Relaxed structures from a DFT study of these cases:
- F in place of one Cu atom 1.2 Å below the Cu(110) surface
- F in place of one Cu atom 2.5 Å below the Cu(110) surface
- F in place of one Cu atom 3.7 Å below the Cu(110) surface

They can include metastable forms, forms that only their symmetry keeps from distorting, and reference structures, such as a clean host or a free molecule. Many lattices were held, and may come from another functional. Learned potentials proposed many of the starting structures, and made any amorphous part.

A slab (53 Cu and 1 F atoms), relaxed in rev-vdW-DF2 with the first 18 atoms held:
54
Lattice="7.6515 0 0 -2.5505 7.2139 0 0 0 23.7" pbc="T T F"
Cu 0 0 5.5
Cu 3.401 1.202 5.5
Cu -0.85 2.405 5.5
Cu 2.551 3.607 5.5
Cu -1.7 4.809 5.5
Cu 1.7 6.012 5.5
Cu 5.526 0.601 6.775
Cu 1.275 1.803 6.775
Cu 4.676 3.006 6.775
Cu 0.425 4.208 6.775
Cu 3.826 5.41 6.775
Cu -0.425 6.613 6.775
Cu 0 0 8.05
Cu 3.401 1.202 8.05
Cu -0.85 2.405 8.05
Cu 2.551 3.607 8.05
Cu -1.7 4.809 8.05
Cu 1.7 6.012 8.05
Cu 5.526 0.599 9.33
Cu 1.276 1.803 9.327
Cu 4.674 3.005 9.321
Cu 0.427 4.209 9.321
Cu 3.825 5.411 9.327
Cu -0.424 6.615 9.33
Cu 0 0 10.628
Cu 3.403 1.202 10.625
Cu 6.8 2.403 10.606
Cu 2.551 3.607 10.608
Cu -1.699 4.81 10.606
Cu 1.698 6.011 10.625
Cu 5.525 0.595 11.891
Cu 1.274 1.797 11.886
Cu 4.679 3.007 11.879
Cu 0.422 4.206 11.879
Cu 3.827 5.416 11.886
Cu -0.424 6.618 11.891
Cu -0.837 2.396 13.15
Cu 2.551 3.606 13.135
Cu 5.939 4.816 13.15
Cu 0 -0.001 13.237
Cu 3.397 1.205 13.204
Cu 1.704 6.008 13.204
Cu 5.546 0.601 14.431
Cu -0.444 6.612 14.431
Cu 1.278 1.787 14.458
Cu 4.669 2.998 14.452
Cu 0.432 4.215 14.451
Cu 3.823 5.425 14.458
Cu -0.847 2.424 15.591
Cu 2.55 3.606 15.592
Cu 5.949 4.79 15.591
Cu 3.407 1.242 15.721
Cu 1.694 5.971 15.721
F 3.828 -0.001 17.179

A slab (53 Cu and 1 F atoms), relaxed in rev-vdW-DF2 with the first 18 atoms held:
54
Lattice="7.6515 0 0 -2.5505 7.2139 0 0 0 23.7" pbc="T T F"
Cu 0 0 5.5
Cu 3.401 1.202 5.5
Cu -0.85 2.405 5.5
Cu 2.551 3.607 5.5
Cu -1.7 4.809 5.5
Cu 1.7 6.012 5.5
Cu 5.526 0.601 6.775
Cu 1.275 1.803 6.775
Cu 4.676 3.006 6.775
Cu 0.425 4.208 6.775
Cu 3.826 5.41 6.775
Cu -0.425 6.613 6.775
Cu 0 0 8.05
Cu 3.401 1.202 8.05
Cu -0.85 2.405 8.05
Cu 2.551 3.607 8.05
Cu -1.7 4.809 8.05
Cu 1.7 6.012 8.05
Cu 5.528 0.605 9.327
Cu 1.276 1.805 9.329
Cu 4.674 3.007 9.324
Cu 0.427 4.207 9.321
Cu 3.825 5.41 9.326
Cu -0.426 6.614 9.326
Cu 7.649 0.002 10.621
Cu 3.404 1.207 10.611
Cu 6.796 2.407 10.618
Cu 2.554 3.608 10.62
Cu -1.7 4.809 10.606
Cu 1.703 6.016 10.606
Cu 5.536 0.608 11.89
Cu 1.261 1.801 11.878
Cu 4.679 3.013 11.889
Cu 0.429 4.21 11.864
Cu 3.829 5.415 11.882
Cu -0.431 6.62 11.875
Cu 3.419 1.219 13.147
Cu 5.925 4.823 13.143
Cu 1.726 6.036 13.139
Cu 6.789 2.405 13.192
Cu 2.567 3.608 13.191
Cu 5.075 7.195 13.237
Cu 1.276 1.769 14.37
Cu 0.409 4.262 14.355
Cu -0.44 6.635 14.416
Cu 5.582 0.634 14.497
Cu 4.688 3.016 14.531
Cu 3.796 5.389 14.488
Cu 3.417 1.186 15.596
Cu -1.691 4.859 15.579
Cu 1.672 6.035 15.589
Cu -0.766 2.487 15.698
Cu 2.446 3.576 15.707
F 0.882 2.8 16.803

A slab (53 Cu and 1 F atoms), relaxed in rev-vdW-DF2 with the first 18 atoms held:
54
Lattice="7.6515 0 0 -2.5505 7.2139 0 0 0 23.7" pbc="T T F"
Cu 0 0 5.5
Cu 3.401 1.202 5.5
Cu -0.85 2.405 5.5
Cu 2.551 3.607 5.5
Cu -1.7 4.809 5.5
Cu 1.7 6.012 5.5
Cu 5.526 0.601 6.775
Cu 1.275 1.803 6.775
Cu 4.676 3.006 6.775
Cu 0.425 4.208 6.775
Cu 3.826 5.41 6.775
Cu -0.425 6.613 6.775
Cu 0 0 8.05
Cu 3.401 1.202 8.05
Cu -0.85 2.405 8.05
Cu 2.551 3.607 8.05
Cu -1.7 4.809 8.05
Cu 1.7 6.012 8.05
Cu 5.528 0.601 9.325
Cu 1.277 1.804 9.325
Cu 4.676 3.008 9.328
Cu 0.424 4.205 9.332
Cu 3.826 5.408 9.327
Cu -0.426 6.612 9.321
Cu 3.404 1.201 10.6
Cu -0.85 2.408 10.623
Cu 2.549 3.608 10.619
Cu -1.699 4.805 10.62
Cu 1.697 6.002 10.608
Cu -2.549 7.211 10.602
Cu 5.529 0.596 11.879
Cu 1.266 1.807 11.872
Cu 4.682 3.007 11.888
Cu 0.417 4.204 11.923
Cu 3.826 5.408 11.882
Cu -0.419 6.602 11.865
Cu 3.403 1.199 13.131
Cu 5.103 7.206 13.127
Cu -0.846 2.415 13.199
Cu 2.526 3.612 13.157
Cu -1.681 4.801 13.187
Cu 1.71 5.998 13.154
Cu 1.274 1.81 14.409
Cu -0.409 6.597 14.397
Cu 5.537 0.604 14.462
Cu 4.68 3.005 14.451
Cu 3.843 5.387 14.466
Cu 3.376 1.183 15.592
Cu 2.524 3.596 15.586
Cu 1.684 5.983 15.577
Cu -2.514 7.207 15.573
Cu -0.822 2.336 15.682
Cu -1.666 4.859 15.662
F -0.537 3.842 16.896

A slab (53 Cu and 1 F atoms), relaxed in rev-vdW-DF2 with the first 18 atoms held:
54
Lattice="7.6515 0 0 -2.5505 7.2139 0 0 0 23.7" pbc="T T F"
Cu 0 0 5.5
Cu 3.401 1.202 5.5
Cu -0.85 2.405 5.5
Cu 2.551 3.607 5.5
Cu -1.7 4.809 5.5
Cu 1.7 6.012 5.5
Cu 5.526 0.601 6.775
Cu 1.275 1.803 6.775
Cu 4.676 3.006 6.775
Cu 0.425 4.208 6.775
Cu 3.826 5.41 6.775
Cu -0.425 6.613 6.775
Cu 0 0 8.05
Cu 3.401 1.202 8.05
Cu -0.85 2.405 8.05
Cu 2.551 3.607 8.05
Cu -1.7 4.809 8.05
Cu 1.7 6.012 8.05
Cu 5.526 0.602 9.325
Cu 1.276 1.804 9.321
Cu 4.677 3.008 9.327
Cu 0.426 4.21 9.334
Cu 3.825 5.407 9.326
Cu -0.427 6.612 9.321
Cu 3.402 1.204 10.599
Cu -0.849 2.415 10.615
Cu 2.549 3.609 10.618
Cu -1.7 4.805 10.618
Cu 1.702 6.004 10.617
Cu 5.098 7.211 10.598
Cu 5.526 0.605 11.879
Cu 1.264 1.81 11.861
Cu 4.678 3.009 11.887
Cu 0.427 4.207 11.934
Cu 3.822 5.405 11.887
Cu -0.414 6.606 11.854
Cu 3.423 1.217 13.125
Cu 5.076 7.204 13.126
Cu 6.771 2.416 13.175
Cu 2.547 3.611 13.168
Cu -1.695 4.805 13.16
Cu 1.726 5.998 13.174
Cu -0.42 6.639 14.338
Cu 1.254 1.793 14.359
Cu 5.513 0.575 14.502
Cu 4.665 3.038 14.523
Cu 3.844 5.38 14.518
Cu 3.336 1.221 15.581
Cu -0.799 2.36 15.605
Cu 2.392 3.58 15.603
Cu -1.479 4.79 15.578
Cu 1.606 6.03 15.621
Cu -2.481 7.187 15.588
F 0.615 4.416 16.448

A slab (53 Cu and 1 F atoms), relaxed in rev-vdW-DF2 with the first 18 atoms held:
54
Lattice="7.6515 0 0 -2.5505 7.2139 0 0 0 23.7" pbc="T T F"
Cu 0 0 5.5
Cu 3.401 1.202 5.5
Cu -0.85 2.405 5.5
Cu 2.551 3.607 5.5
Cu -1.7 4.809 5.5
Cu 1.7 6.012 5.5
Cu 5.526 0.601 6.775
Cu 1.275 1.803 6.775
Cu 4.676 3.006 6.775
Cu 0.425 4.208 6.775
Cu 3.826 5.41 6.775
Cu -0.425 6.613 6.775
Cu 0 0 8.05
Cu 3.401 1.202 8.05
Cu -0.85 2.405 8.05
Cu 2.551 3.607 8.05
Cu -1.7 4.809 8.05
Cu 1.7 6.012 8.05
Cu 5.525 0.601 9.324
Cu 1.277 1.802 9.321
Cu 4.676 3.006 9.327
Cu 0.427 4.21 9.331
Cu 3.825 5.406 9.327
Cu -0.426 6.61 9.325
Cu 3.4 1.199 10.601
Cu -0.845 2.411 10.607
Cu 2.55 3.606 10.62
Cu 5.952 4.803 10.617
Cu 1.702 6.004 10.622
Cu 5.098 7.21 10.599
Cu 5.525 0.601 11.878
Cu 1.271 1.806 11.865
Cu 4.677 3 11.881
Cu 0.435 4.206 11.921
Cu 3.82 5.402 11.886
Cu -0.415 6.601 11.87
Cu 3.4 1.2 13.125
Cu 5.101 7.207 13.129
Cu 6.795 2.41 13.154
Cu 2.532 3.604 13.186
Cu -1.675 4.794 13.154
Cu 1.698 5.993 13.194
Cu 1.262 1.804 14.397
Cu 3.824 5.398 14.449
Cu -0.422 6.592 14.405
Cu 5.519 0.584 14.459
Cu 4.662 3.015 14.463
Cu 0.028 0.003 15.59
Cu 3.369 1.192 15.57
Cu -0.834 2.417 15.577
Cu -1.671 4.804 15.581
Cu 2.527 3.54 15.66
Cu 1.675 6.062 15.675
F 1.373 4.549 16.878

A slab (53 Cu and 1 F atoms), relaxed in rev-vdW-DF2 with the first 18 atoms held:
54
Lattice="7.6515 0 0 -2.5505 7.2139 0 0 0 23.7" pbc="T T F"
Cu 0 0 5.5
Cu 3.401 1.202 5.5
Cu -0.85 2.405 5.5
Cu 2.551 3.607 5.5
Cu -1.7 4.809 5.5
Cu 1.7 6.012 5.5
Cu 5.526 0.601 6.775
Cu 1.275 1.803 6.775
Cu 4.676 3.006 6.775
Cu 0.425 4.208 6.775
Cu 3.826 5.41 6.775
Cu -0.425 6.613 6.775
Cu 0 0 8.05
Cu 3.401 1.202 8.05
Cu -0.85 2.405 8.05
Cu 2.551 3.607 8.05
Cu -1.7 4.809 8.05
Cu 1.7 6.012 8.05
Cu 5.525 0.604 9.332
Cu 1.276 1.806 9.327
Cu 4.675 3.005 9.325
Cu 0.426 4.209 9.325
Cu 3.826 5.409 9.327
Cu -0.423 6.61 9.332
Cu 0.001 0.001 10.559
Cu 3.396 1.208 10.609
Cu -0.848 2.405 10.607
Cu 2.552 3.608 10.604
Cu 5.95 4.809 10.606
Cu 1.706 6.007 10.608
Cu 5.497 0.613 11.878
Cu 1.295 1.831 11.883
Cu 4.69 3.01 11.894
Cu 0.411 4.205 11.893
Cu 3.805 5.384 11.883
Cu -0.395 6.604 11.876
F 5.091 7.202 12.801
Cu 3.4 1.202 13.161
Cu -0.847 2.402 13.166
Cu 2.55 3.607 13.161
Cu -1.702 4.815 13.166
Cu 1.698 6.013 13.161
Cu 5.512 0.606 14.475
Cu 1.287 1.817 14.477
Cu 4.684 3.011 14.471
Cu 0.417 4.206 14.473
Cu 3.813 5.399 14.477
Cu -0.412 6.611 14.478
Cu -0.001 0.001 15.555
Cu 3.393 1.21 15.629
Cu 6.806 2.387 15.631
Cu 2.552 3.61 15.643
Cu 5.943 4.827 15.631
Cu 1.71 6.008 15.629

A slab (53 Cu and 1 F atoms), relaxed in rev-vdW-DF2 with the first 18 atoms held:
54
Lattice="7.6515 0 0 -2.5505 7.2139 0 0 0 23.7" pbc="T T F"
Cu 0 0 5.5
Cu 3.401 1.202 5.5
Cu -0.85 2.405 5.5
Cu 2.551 3.607 5.5
Cu -1.7 4.809 5.5
Cu 1.7 6.012 5.5
Cu 5.526 0.601 6.775
Cu 1.275 1.803 6.775
Cu 4.676 3.006 6.775
Cu 0.425 4.208 6.775
Cu 3.826 5.41 6.775
Cu -0.425 6.613 6.775
Cu 0 0 8.05
Cu 3.401 1.202 8.05
Cu -0.85 2.405 8.05
Cu 2.551 3.607 8.05
Cu -1.7 4.809 8.05
Cu 1.7 6.012 8.05
Cu 5.532 0.601 9.33
Cu 1.276 1.803 9.327
Cu 4.67 3.005 9.33
Cu 0.431 4.201 9.323
Cu 3.826 5.41 9.323
Cu -0.43 6.619 9.323
Cu 3.393 1.198 10.597
Cu -0.84 2.407 10.597
Cu 2.549 3.606 10.597
Cu -1.693 4.807 10.6
Cu 1.695 6.012 10.6
Cu -2.549 7.213 10.596
Cu 5.53 0.601 11.872
Cu 4.676 3.002 11.872
Cu 0.423 4.218 11.867
Cu 3.827 5.408 11.879
Cu -0.423 6.6 11.867
F 1.279 1.794 12.366
Cu 2.558 3.622 13.148
Cu -1.679 4.817 13.15
Cu 1.681 6 13.149
Cu 5.093 7.193 13.149
Cu 3.423 1.181 13.151
Cu 6.782 2.42 13.151
Cu 5.533 0.597 14.438
Cu 4.671 3.005 14.438
Cu 3.827 5.408 14.448
Cu 0.427 4.208 14.485
Cu -0.425 6.607 14.486
Cu 1.276 1.801 14.655
Cu 3.441 1.198 15.628
Cu 6.763 2.403 15.627
Cu 2.584 3.627 15.627
Cu 5.931 4.796 15.631
Cu 1.723 6.019 15.631
Cu 5.07 7.188 15.627

A slab (53 Cu and 1 F atoms), relaxed in rev-vdW-DF2 with the first 18 atoms held:
54
Lattice="7.6515 0 0 -2.5505 7.2139 0 0 0 23.7" pbc="T T F"
Cu 0 0 5.5
Cu 3.401 1.202 5.5
Cu -0.85 2.405 5.5
Cu 2.551 3.607 5.5
Cu -1.7 4.809 5.5
Cu 1.7 6.012 5.5
Cu 5.526 0.601 6.775
Cu 1.275 1.803 6.775
Cu 4.676 3.006 6.775
Cu 0.425 4.208 6.775
Cu 3.826 5.41 6.775
Cu -0.425 6.613 6.775
Cu 0 0 8.05
Cu 3.401 1.202 8.05
Cu -0.85 2.405 8.05
Cu 2.551 3.607 8.05
Cu -1.7 4.809 8.05
Cu 1.7 6.012 8.05
Cu 5.53 0.601 9.329
Cu 1.275 1.804 9.272
Cu 4.671 3.006 9.329
Cu 0.426 4.21 9.325
Cu 3.826 5.411 9.322
Cu -0.426 6.609 9.324
Cu 3.43 1.188 10.6
Cu 6.773 2.418 10.6
Cu 2.572 3.637 10.602
Cu -1.69 4.809 10.609
Cu 1.69 6.012 10.609
Cu 5.08 7.184 10.601
F 1.284 1.792 11.52
Cu 5.53 0.604 11.893
Cu 4.675 3.002 11.893
Cu 0.425 4.216 11.893
Cu 3.827 5.409 11.899
Cu -0.422 6.598 11.894
Cu 3.399 1.195 13.153
Cu -0.844 2.408 13.152
Cu 2.553 3.605 13.155
Cu -1.693 4.807 13.158
Cu 1.696 6.01 13.158
Cu 5.1 7.211 13.156
Cu 5.532 0.598 14.467
Cu 1.277 1.801 14.476
Cu 4.673 3.005 14.467
Cu 0.43 4.2 14.46
Cu 3.827 5.408 14.48
Cu -0.427 6.617 14.461
Cu 3.406 1.198 15.616
Cu 6.8 2.405 15.616
Cu 2.547 3.603 15.624
Cu -1.688 4.81 15.634
Cu 1.692 6.007 15.634
Cu -2.545 7.212 15.625
